Relaxed structures: Fm-3m Co2FeAl(100) on P4/mmm FePt(001)

1 cell of Co2FeAl(100) on 2 of FePt(001), with [01-1] along [110]; the film is strained by −3.4% and −3.4% in the plane and +3.7% along its normal. The learned potential PET-MAD placed the film on the substrate, for up to three pairs of terminations. DFT then relaxed up to 6 Å on each side of the interface, with the rest of the substrate held and the rest of the film rigid, and the same atoms of each slab alone.

The interface (5 Al, 10 Co, 13 Fe and 8 Pt atoms), relaxed in r2SCAN+rVV10:
36
Lattice="2.7272 2.7272 0 -2.7272 2.7272 0 0 0 40.96" pbc="T T F"
Pt -1.364 1.364 6.657
Pt 1.364 1.364 6.657
Fe 0 0 8.512
Fe 0 2.727 8.512
Pt -1.364 1.364 10.367
Pt 1.364 1.364 10.367
Fe 0 0 12.221
Fe 0 2.727 12.221
Pt -1.364 1.364 14.076
Pt 1.364 1.364 14.076
Fe 0 0 15.93
Fe 0 2.727 15.93
Pt -1.363 1.363 17.797
Pt 1.364 1.363 17.803
Fe 0 0 19.601
Fe 0 2.727 19.601
Fe 1.364 1.364 21.24
Al -1.364 1.364 21.276
Co 0 0 22.714
Co 0 2.727 22.714
Fe -1.364 1.364 24.19
Al 1.364 1.364 24.192
Co 0 0 25.652
Co 0 2.727 25.652
Al -1.364 1.364 27.111
Fe 1.364 1.364 27.111
Co 0 0 28.574
Co 0 2.727 28.574
Fe -1.364 1.364 30.037
Al 1.364 1.364 30.037
Co 0 0 31.5
Co 0 2.727 31.5
Al -1.364 1.364 32.963
Fe 1.364 1.364 32.963
Co 0 0 34.426
Co 0 2.727 34.426

The strained slab of Fm-3m Co2FeAl(100) alone (5 Al, 10 Co and 5 Fe atoms), relaxed in r2SCAN+rVV10:
20
Lattice="2.7272 2.7272 0 -2.7272 2.7272 0 0 0 26.88" pbc="T T F"
Al 1.366 4.087 6.794
Fe -1.361 4.088 6.909
Co -2.724 2.724 8.269
Co 0.002 2.724 8.269
Al -1.361 4.088 9.8
Fe 1.366 4.088 9.793
Co 0.002 2.724 11.245
Co 0.003 5.451 11.245
Al -1.361 1.361 12.709
Fe -1.361 4.088 12.709
Co -2.725 2.724 14.171
Co 0.003 2.724 14.171
Fe -1.361 1.361 15.634
Al -1.361 4.088 15.634
Co -2.725 2.724 17.098
Co 0.003 2.724 17.098
Al -1.361 1.361 18.56
Fe -1.361 4.088 18.56
Co -2.725 2.724 20.023
Co 0.003 2.724 20.023

The interface (5 Al, 10 Co, 13 Fe and 8 Pt atoms), relaxed in r2SCAN+rVV10:
36
Lattice="2.7272 2.7272 0 -2.7272 2.7272 0 0 0 40.96" pbc="T T F"
Pt -1.364 1.364 6.62
Pt 1.364 1.364 6.62
Fe 0 0 8.475
Fe 0 2.727 8.475
Pt -1.364 1.364 10.329
Pt 1.364 1.364 10.329
Fe 0 0 12.184
Fe 0 2.727 12.184
Pt -1.364 1.364 14.039
Pt 1.364 1.364 14.039
Fe 0.003 0.003 15.886
Fe -0.003 2.724 15.889
Pt -1.363 1.364 17.77
Pt 1.364 1.364 17.77
Fe 0.002 0.002 19.572
Fe -0.001 2.726 19.583
Co 1.365 1.365 21.02
Co 1.363 4.09 21.02
Fe 0 0 22.569
Al -0.001 2.727 22.552
Co 1.364 1.364 24.016
Co 1.363 4.09 24.016
Al 0 0 25.509
Fe 0 2.727 25.501
Co -1.363 1.364 26.967
Co 1.364 1.364 26.967
Fe 0 0 28.43
Al 0 2.727 28.43
Co -1.363 1.364 29.893
Co 1.364 1.364 29.893
Al 0 0 31.356
Fe 0 2.727 31.356
Co -1.363 1.364 32.819
Co 1.364 1.364 32.819
Fe 0 0 34.282
Al 0 2.727 34.282

The strained slab of Fm-3m Co2FeAl(100) alone (5 Al, 10 Co and 5 Fe atoms), relaxed in r2SCAN+rVV10:
20
Lattice="2.7272 2.7272 0 -2.7272 2.7272 0 0 0 26.88" pbc="T T F"
Co -1.362 1.364 6.733
Co -1.362 4.092 6.733
Fe -2.726 2.728 8.345
Al 0.001 2.728 8.286
Co -1.362 1.364 9.775
Co 1.365 1.364 9.774
Al -2.726 2.728 11.268
Fe 0.001 2.728 11.252
Co -1.362 1.364 12.709
Co -1.362 4.092 12.709
Fe -2.726 2.728 14.171
Al 0.001 2.728 14.171
Co -1.362 1.364 15.634
Co -1.362 4.092 15.634
Al -2.726 2.728 17.098
Fe 0.001 2.728 17.098
Co -1.362 1.364 18.56
Co -1.362 4.092 18.56
Fe -2.726 2.728 20.023
Al 0.001 2.728 20.023
